Relaxed structures: Zn0.375Cd0.625Se/Cd0.6875Mg0.3125S0.375Se0.625 on InP(001)

Each layer is strained to the substrate's lattice, and an alloy is one quasirandom cell.

A superlattice of the two layers (Cd33Mg6S9Se39Zn9), relaxed in r2SCAN:
96
Lattice="8.3226 0 0 0 8.3226 0 0 0 36.2031" pbc="T T T"
Cd 4.162 0.089 0.838
Zn 8.317 0.073 0.818
Cd 4.163 4.053 0.774
Cd 8.32 4.12 0.775
Se 1.957 0.133 2.282
Se 6.362 0.133 2.288
Se 2.081 4.034 2.384
Se 6.241 4.034 2.388
Zn 2.04 2.051 3.818
Zn 6.283 2.051 3.821
Cd 2.041 6.277 3.756
Cd 6.282 6.276 3.76
Se 4.161 1.958 5.114
Se 0.001 2.083 5.241
Se 4.161 6.34 5.288
Se 0.002 6.233 5.4
Zn 0.001 0.031 6.644
Zn 4.162 0.031 6.643
Zn 0.002 4.123 6.668
Cd 4.162 4.1 6.673
Se 2.078 0.015 7.979
Se 6.246 0.015 7.979
Se 1.958 4.16 8.122
Se 6.366 4.16 8.121
Cd 2.022 2.035 9.657
Cd 6.302 2.035 9.656
Cd 2.024 6.3 9.666
Cd 6.3 6.3 9.665
Se 4.162 2.086 11.158
Se 4.162 6.238 11.205
Se 0.001 1.964 11.33
Se 0.001 6.371 11.377
Zn 0.002 0.035 12.83
Cd 4.162 0.025 12.776
Cd 0.002 4.144 12.811
Cd 4.161 4.136 12.79
Se 1.988 0.104 14.269
Se 6.336 0.104 14.267
Se 2.094 4.07 14.409
Se 6.231 4.07 14.407
Zn 2.08 2.044 15.78
Zn 6.244 2.044 15.778
Cd 2.074 6.295 15.817
Cd 6.249 6.295 15.813
Se -0.001 2.028 17.125
Se 4.164 1.957 17.139
Se 4.163 6.348 17.402
Se 8.321 6.275 17.407
Cd 4.165 4.08 18.708
Cd 8.319 4.059 18.793
Mg 4.166 0.069 18.918
Cd 8.319 0.089 18.936
S 2.147 0.058 20.309
S 6.177 0.056 20.322
Se 2.102 4.103 20.352
Se 6.221 4.108 20.364
Cd 2.077 6.307 21.783
Cd 6.248 6.309 21.806
Cd 2.125 2.009 21.942
Cd 6.198 2.012 21.951
Se 4.152 6.248 23.397
Se 0.012 6.315 23.427
Se 0.004 2.018 23.502
S 4.157 2.055 23.45
Cd 4.145 4.106 24.932
Cd 4.139 0.034 24.972
Cd 0.023 4.191 25.002
Mg 0.017 8.304 25.017
Se 6.275 8.269 26.498
Se 2.042 0.017 26.557
Se 2.114 4.143 26.619
Se 6.215 4.199 26.561
Mg 2.167 6.266 28.028
Mg 6.154 6.262 28.047
Cd 6.233 2.049 28.079
Mg 2.099 2.054 28.095
S 0.063 2.046 29.447
Se 0.003 6.27 29.388
S 4.106 1.996 29.506
S 4.156 6.334 29.453
Cd 4.149 4.179 30.832
Cd 0.01 4.119 30.887
Mg 4.157 8.312 30.932
Cd 0.013 0.034 31.004
S 6.167 0.001 32.342
Se 6.229 4.165 32.448
S 2.165 8.314 32.365
Se 2.091 4.171 32.476
Cd 2.139 1.985 33.936
Cd 6.184 1.988 33.926
Cd 6.259 6.342 33.935
Cd 2.062 6.342 33.964
S 4.165 2.048 35.439
Se 8.319 1.955 35.472
Se 4.17 6.256 35.534
Se 8.314 6.385 35.604
